Relaxed structures from a DFT study of the ligand transfer F* + AlCl(CH3)2 → CH3* + AlFCl(CH3), which hands CH3 to a top Sn atom (originally bonded to 5 O and 1 F) on fluorinated rutile SnO2(110), with 9.3 F per nm²

They can include metastable forms and reference structures, such as a clean host or a free molecule. Learned potentials proposed many of the starting structures, and made any amorphous part.

A slab (AlC2ClF24H6O84Sn48), relaxed in r2SCAN+rVV10 with the first 78 atoms held:
166
Lattice="11.7086 0 0 4.0184 10.9974 0 0 0 30" pbc="T T F"
F 2.622 1.834 6.001
F 5.241 3.667 6.001
F 7.865 5.499 6.001
F 10.487 7.33 6.001
F 13.108 9.16 6
F 4.019 10.996 6
F 7.162 0.92 6.77
F 9.783 2.751 6.77
F 12.404 4.586 6.769
F 3.317 6.419 6.77
F 5.939 8.251 6.77
F 8.559 10.085 6.769
Sn 11.705 0.003 7.896
Sn 2.618 1.837 7.897
Sn 5.239 3.67 7.898
Sn 7.86 5.502 7.898
Sn 10.481 7.336 7.897
Sn 13.102 9.168 7.897
O 9.626 0.187 8.003
O 4.697 1.655 8.011
O 12.247 2.02 8.004
O 7.318 3.487 8.01
O 3.159 3.853 8.006
O 9.939 5.321 8.011
O 5.781 5.686 8.006
O 12.56 7.154 8.012
O 8.402 7.519 8.005
O 3.473 8.987 8.01
O 11.023 9.352 8.005
O 6.094 10.82 8.011
Sn 5.851 0.004 8.1
Sn 8.472 1.837 8.101
Sn 11.093 3.67 8.098
Sn 13.714 5.503 8.1
Sn 4.627 7.336 8.1
Sn 7.248 9.169 8.099
O 7.161 0.921 9.353
O 9.782 2.755 9.352
O 12.402 4.587 9.352
O 3.316 6.42 9.352
O 5.937 8.254 9.352
O 8.558 10.087 9.352
O 11.704 0.006 9.982
O 2.617 1.838 9.983
O 5.239 3.671 9.983
O 7.86 5.503 9.983
O 10.481 7.336 9.983
O 13.102 9.17 9.983
Sn 1.308 0.92 11.277
Sn 3.929 2.753 11.277
Sn 6.55 4.586 11.278
Sn 9.171 6.419 11.278
Sn 11.792 8.252 11.277
Sn 14.413 10.085 11.277
O 9.217 0.772 11.363
Sn 7.162 0.921 11.416
O 5.106 1.071 11.364
O 11.839 2.604 11.364
Sn 9.783 2.753 11.415
O 7.727 2.903 11.363
O 2.751 4.437 11.364
Sn 12.404 4.586 11.414
O 10.348 4.736 11.364
O 5.373 6.27 11.362
Sn 3.317 6.42 11.415
O 12.969 6.569 11.362
O 7.994 8.103 11.363
Sn 5.938 8.252 11.415
O 3.882 8.402 11.363
O 10.614 9.936 11.362
Sn 8.559 10.085 11.415
O 6.503 10.235 11.362
O 11.706 0.004 12.594
O 2.618 1.837 12.595
O 5.239 3.671 12.595
O 7.86 5.504 12.595
O 10.482 7.336 12.595
O 13.102 9.169 12.594
O 7.164 0.918 13.462
O 9.783 2.752 13.46
O 12.405 4.585 13.461
O 3.311 6.413 13.457
O 5.942 8.249 13.452
O 8.568 10.088 13.459
Sn 11.709 0.004 14.634
Sn 2.617 1.834 14.635
Sn 5.24 3.669 14.63
Sn 7.861 5.501 14.63
Sn 10.482 7.334 14.631
Sn 13.104 9.167 14.628
O 9.653 0.151 14.712
O 4.674 1.687 14.706
O 12.271 1.985 14.702
O 7.295 3.522 14.699
O 3.184 3.817 14.709
O 9.915 5.354 14.699
O 5.804 5.654 14.698
O 12.537 7.184 14.701
Sn 4.624 7.333 14.749
O 8.424 7.485 14.699
O 3.452 9.018 14.692
O 11.047 9.317 14.705
O 6.074 10.849 14.685
Sn 5.854 0.004 14.781
Sn 8.474 1.837 14.776
Sn 11.093 3.669 14.774
Sn 13.712 5.499 14.778
Sn 7.254 9.172 14.753
O 7.157 0.928 16.08
O 9.783 2.756 16.078
O 12.4 4.589 16.08
O 3.326 6.428 16.075
O 5.931 8.261 16.051
O 8.548 10.079 16.084
O 2.623 1.807 16.711
O 5.242 3.681 16.705
O 7.856 5.508 16.706
O 10.471 7.338 16.708
O 13.118 9.147 16.7
O 4.045 10.982 16.713
Sn 3.933 2.751 17.942
Sn 14.409 10.088 17.939
O 9.24 0.738 18.044
Sn 1.311 0.921 17.991
O 2.777 4.405 18.039
Sn 6.557 4.582 17.955
Sn 9.172 6.411 17.956
Sn 11.793 8.248 17.95
O 10.645 9.9 18.037
O 5.081 1.094 18.085
O 11.864 2.568 18.069
O 7.705 2.934 18.068
O 10.327 4.765 18.068
O 5.417 6.261 18.098
Sn 3.318 6.407 18.146
O 12.956 6.602 18.075
O 7.983 8.053 18.099
Sn 5.934 8.256 18.095
O 3.875 8.433 18.115
O 6.478 10.247 18.124
Sn 7.165 0.918 18.161
Sn 9.785 2.75 18.16
Sn 12.406 4.581 18.161
Sn 8.572 10.077 18.162
F 11.674 0.001 19.292
F 2.627 1.878 19.286
F 5.237 3.682 19.286
F 7.861 5.502 19.301
F 10.473 7.338 19.288
F 13.103 9.167 19.284
F 7.178 0.895 20.062
F 9.785 2.743 20.061
F 12.424 4.608 20.062
F 3.395 6.362 20.055
F 5.872 8.301 20.138
F 8.632 9.953 20.06
H 3.029 8.15 21.265
H 14.733 9.956 21.471
Cl 2.07 0.03 21.657
Al 5.36 9.029 21.741
C 3.378 8.998 21.857
H 7.343 7.838 22.767
H 5.869 6.813 22.9
H 14.768 8.884 22.893
C 6.281 7.815 23.016
H 6.113 8.185 24.027

A slab (AlC2ClF24H6O84Sn48, net moment 0.3 μB), relaxed in r2SCAN+rVV10 with the first 78 atoms held:
166
Lattice="11.7086 0 0 4.0184 10.9974 0 0 0 30" pbc="T T F"
F 2.622 1.834 6.001
F 5.241 3.667 6.001
F 7.865 5.499 6.001
F 10.487 7.33 6.001
F 13.108 9.16 6
F 4.019 10.996 6
F 7.162 0.92 6.77
F 9.783 2.751 6.77
F 12.404 4.586 6.769
F 3.317 6.419 6.77
F 5.939 8.251 6.77
F 8.559 10.085 6.769
Sn 11.705 0.003 7.896
Sn 2.618 1.837 7.897
Sn 5.239 3.67 7.898
Sn 7.86 5.502 7.898
Sn 10.481 7.336 7.897
Sn 13.102 9.168 7.897
O 9.626 0.187 8.003
O 4.697 1.655 8.011
O 12.247 2.02 8.004
O 7.318 3.487 8.01
O 3.159 3.853 8.006
O 9.939 5.321 8.011
O 5.781 5.686 8.006
O 12.56 7.154 8.012
O 8.402 7.519 8.005
O 3.473 8.987 8.01
O 11.023 9.352 8.005
O 6.094 10.82 8.011
Sn 5.851 0.004 8.1
Sn 8.472 1.837 8.101
Sn 11.093 3.67 8.098
Sn 13.714 5.503 8.1
Sn 4.627 7.336 8.1
Sn 7.248 9.169 8.099
O 7.161 0.921 9.353
O 9.782 2.755 9.352
O 12.402 4.587 9.352
O 3.316 6.42 9.352
O 5.937 8.254 9.352
O 8.558 10.087 9.352
O 11.704 0.006 9.982
O 2.617 1.838 9.983
O 5.239 3.671 9.983
O 7.86 5.503 9.983
O 10.481 7.336 9.983
O 13.102 9.17 9.983
Sn 1.308 0.92 11.277
Sn 3.929 2.753 11.277
Sn 6.55 4.586 11.278
Sn 9.171 6.419 11.278
Sn 11.792 8.252 11.277
Sn 14.413 10.085 11.277
O 9.217 0.772 11.363
Sn 7.162 0.921 11.416
O 5.106 1.071 11.364
O 11.839 2.604 11.364
Sn 9.783 2.753 11.415
O 7.727 2.903 11.363
O 2.751 4.437 11.364
Sn 12.404 4.586 11.414
O 10.348 4.736 11.364
O 5.373 6.27 11.362
Sn 3.317 6.42 11.415
O 12.969 6.569 11.362
O 7.994 8.103 11.363
Sn 5.938 8.252 11.415
O 3.882 8.402 11.363
O 10.614 9.936 11.362
Sn 8.559 10.085 11.415
O 6.503 10.235 11.362
O 11.706 0.004 12.594
O 2.618 1.837 12.595
O 5.239 3.671 12.595
O 7.86 5.504 12.595
O 10.482 7.336 12.595
O 13.102 9.169 12.594
O 7.173 0.928 13.467
O 9.782 2.754 13.47
O 12.404 4.587 13.47
O 3.306 6.412 13.466
O 5.93 8.245 13.451
O 8.57 10.091 13.451
Sn 11.706 0.005 14.632
Sn 2.617 1.837 14.632
Sn 5.239 3.67 14.633
Sn 7.86 5.501 14.629
Sn 10.483 7.336 14.629
Sn 13.103 9.169 14.632
O 9.651 0.152 14.728
O 4.675 1.687 14.714
O 12.272 1.984 14.723
O 7.293 3.521 14.724
O 3.184 3.818 14.727
O 9.914 5.356 14.726
O 5.802 5.653 14.714
O 12.538 7.188 14.723
O 8.424 7.488 14.706
O 3.451 9.018 14.714
Sn 7.249 9.169 14.722
O 11.047 9.32 14.714
O 6.074 10.849 14.7
Sn 5.863 0.013 14.757
Sn 8.476 1.84 14.793
Sn 11.093 3.67 14.782
Sn 13.711 5.5 14.789
Sn 4.616 7.328 14.755
O 5.942 8.259 16.049
O 7.15 0.914 16.105
O 9.784 2.754 16.1
O 12.404 4.587 16.099
O 3.327 6.428 16.103
O 8.551 10.083 16.051
O 2.631 1.808 16.724
O 5.239 3.669 16.727
O 7.843 5.523 16.719
O 10.471 7.358 16.719
O 13.104 9.167 16.726
O 4.041 10.978 16.724
Sn 1.302 0.931 17.98
Sn 3.923 2.755 17.968
Sn 6.554 4.583 17.969
Sn 9.18 6.406 17.952
Sn 11.794 8.247 17.97
Sn 14.414 10.092 17.964
O 9.235 0.738 18.094
O 5.061 1.072 18.15
O 11.86 2.573 18.092
O 7.7 2.932 18.098
O 2.778 4.41 18.097
O 10.327 4.766 18.081
O 5.417 6.265 18.144
O 12.953 6.605 18.1
O 8.01 8.079 18.114
Sn 5.938 8.25 18.074
O 10.605 9.891 18.143
Sn 8.562 10.084 18.078
O 6.491 10.253 18.146
Sn 7.165 0.923 18.186
Sn 9.784 2.754 18.18
Sn 12.404 4.585 18.178
Sn 3.314 6.417 18.179
O 3.895 8.444 18.151
F 11.702 0.001 19.315
F 2.62 1.842 19.314
F 5.239 3.673 19.313
F 7.862 5.523 19.315
F 10.463 7.339 19.314
F 13.106 9.169 19.314
F 7.111 0.876 20.093
F 9.766 2.759 20.084
F 12.402 4.607 20.082
F 3.38 6.452 20.092
F 6.151 8.35 20.139
F 8.396 9.898 20.139
Al 7.223 9.197 21.31
Cl 6.116 10.869 21.953
H 4.604 6.927 22.238
H 7.817 6.886 22.178
H 9.219 7.948 22.252
C 8.137 7.906 22.407
H 3.798 8.601 22.369
C 4.506 7.877 22.741
H 7.959 8.071 23.472
H 5.052 8.084 23.649

A slab (CF23H3O84Sn48), relaxed in r2SCAN+rVV10 with the first 78 atoms held:
159
Lattice="11.7086 0 0 4.0184 10.9974 0 0 0 30" pbc="T T F"
F 2.622 1.834 6.001
F 5.241 3.667 6.001
F 7.865 5.499 6.001
F 10.487 7.33 6.001
F 13.108 9.16 6
F 4.019 10.996 6
F 7.162 0.92 6.77
F 9.783 2.751 6.77
F 12.404 4.586 6.769
F 3.317 6.419 6.77
F 5.939 8.251 6.77
F 8.559 10.085 6.769
Sn 11.705 0.003 7.896
Sn 2.618 1.837 7.897
Sn 5.239 3.67 7.898
Sn 7.86 5.502 7.898
Sn 10.481 7.336 7.897
Sn 13.102 9.168 7.897
O 9.626 0.187 8.003
O 4.697 1.655 8.011
O 12.247 2.02 8.004
O 7.318 3.487 8.01
O 3.159 3.853 8.006
O 9.939 5.321 8.011
O 5.781 5.686 8.006
O 12.56 7.154 8.012
O 8.402 7.519 8.005
O 3.473 8.987 8.01
O 11.023 9.352 8.005
O 6.094 10.82 8.011
Sn 5.851 0.004 8.1
Sn 8.472 1.837 8.101
Sn 11.093 3.67 8.098
Sn 13.714 5.503 8.1
Sn 4.627 7.336 8.1
Sn 7.248 9.169 8.099
O 7.161 0.921 9.353
O 9.782 2.755 9.352
O 12.402 4.587 9.352
O 3.316 6.42 9.352
O 5.937 8.254 9.352
O 8.558 10.087 9.352
O 11.704 0.006 9.982
O 2.617 1.838 9.983
O 5.239 3.671 9.983
O 7.86 5.503 9.983
O 10.481 7.336 9.983
O 13.102 9.17 9.983
Sn 1.308 0.92 11.277
Sn 3.929 2.753 11.277
Sn 6.55 4.586 11.278
Sn 9.171 6.419 11.278
Sn 11.792 8.252 11.277
Sn 14.413 10.085 11.277
O 9.217 0.772 11.363
Sn 7.162 0.921 11.416
O 5.106 1.071 11.364
O 11.839 2.604 11.364
Sn 9.783 2.753 11.415
O 7.727 2.903 11.363
O 2.751 4.437 11.364
Sn 12.404 4.586 11.414
O 10.348 4.736 11.364
O 5.373 6.27 11.362
Sn 3.317 6.42 11.415
O 12.969 6.569 11.362
O 7.994 8.103 11.363
Sn 5.938 8.252 11.415
O 3.882 8.402 11.363
O 10.614 9.936 11.362
Sn 8.559 10.085 11.415
O 6.503 10.235 11.362
O 11.706 0.004 12.594
O 2.618 1.837 12.595
O 5.239 3.671 12.595
O 7.86 5.504 12.595
O 10.482 7.336 12.595
O 13.102 9.169 12.594
O 7.162 0.92 13.468
O 9.773 2.746 13.456
O 12.406 4.587 13.451
O 3.317 6.419 13.454
O 5.936 8.25 13.451
O 8.57 10.092 13.455
Sn 11.707 0.005 14.629
Sn 2.618 1.836 14.628
Sn 5.24 3.67 14.631
Sn 7.862 5.503 14.63
Sn 10.481 7.335 14.629
Sn 13.104 9.168 14.63
O 9.651 0.151 14.695
O 4.674 1.689 14.695
O 12.27 1.986 14.677
O 7.294 3.521 14.694
O 3.183 3.819 14.685
O 9.916 5.352 14.676
O 5.805 5.653 14.684
O 12.538 7.185 14.684
O 8.426 7.485 14.678
O 3.452 9.019 14.682
O 11.049 9.316 14.696
O 6.072 10.851 14.676
Sn 5.861 0.01 14.801
Sn 8.464 1.83 14.799
Sn 11.092 3.668 14.757
Sn 13.714 5.502 14.771
Sn 4.628 7.336 14.771
Sn 7.251 9.17 14.756
O 7.163 0.922 16.121
O 9.791 2.76 16.06
O 12.401 4.584 16.063
O 3.317 6.419 16.067
O 5.941 8.254 16.064
O 8.549 10.079 16.059
O 2.599 1.842 16.688
O 5.234 3.682 16.692
O 7.862 5.519 16.691
O 10.482 7.313 16.688
O 13.113 9.157 16.691
O 4.034 10.994 16.69
Sn 1.308 0.92 17.95
Sn 3.922 2.752 17.927
Sn 6.554 4.591 17.934
Sn 9.171 6.419 17.95
Sn 11.79 8.245 17.927
Sn 14.421 10.086 17.933
O 9.277 0.743 18.04
O 5.047 1.097 18.026
O 7.722 2.966 18.044
O 2.775 4.404 18.044
O 5.396 6.237 18.048
O 12.949 6.6 18.047
O 3.859 8.432 18.05
O 10.621 9.868 18.023
O 11.863 2.572 18.053
Sn 9.788 2.757 18.135
Sn 12.405 4.586 18.148
O 10.327 4.769 18.053
O 8.016 8.07 18.054
Sn 5.938 8.252 18.148
Sn 8.555 10.082 18.134
O 6.48 10.266 18.055
Sn 3.318 6.418 18.15
Sn 7.16 0.917 18.269
F 2.611 1.846 19.278
F 5.248 3.653 19.271
F 7.856 5.517 19.28
F 10.489 7.324 19.278
F 13.089 9.185 19.271
F 4.027 10.992 19.28
F 9.769 2.741 20.047
F 12.404 4.585 20.048
F 5.943 8.257 20.049
F 8.608 10.117 20.043
F 3.319 6.415 20.05
C 7.152 0.913 20.403
H 8.096 1.335 20.736
H 6.311 1.522 20.728
H 11.032 10.885 20.734
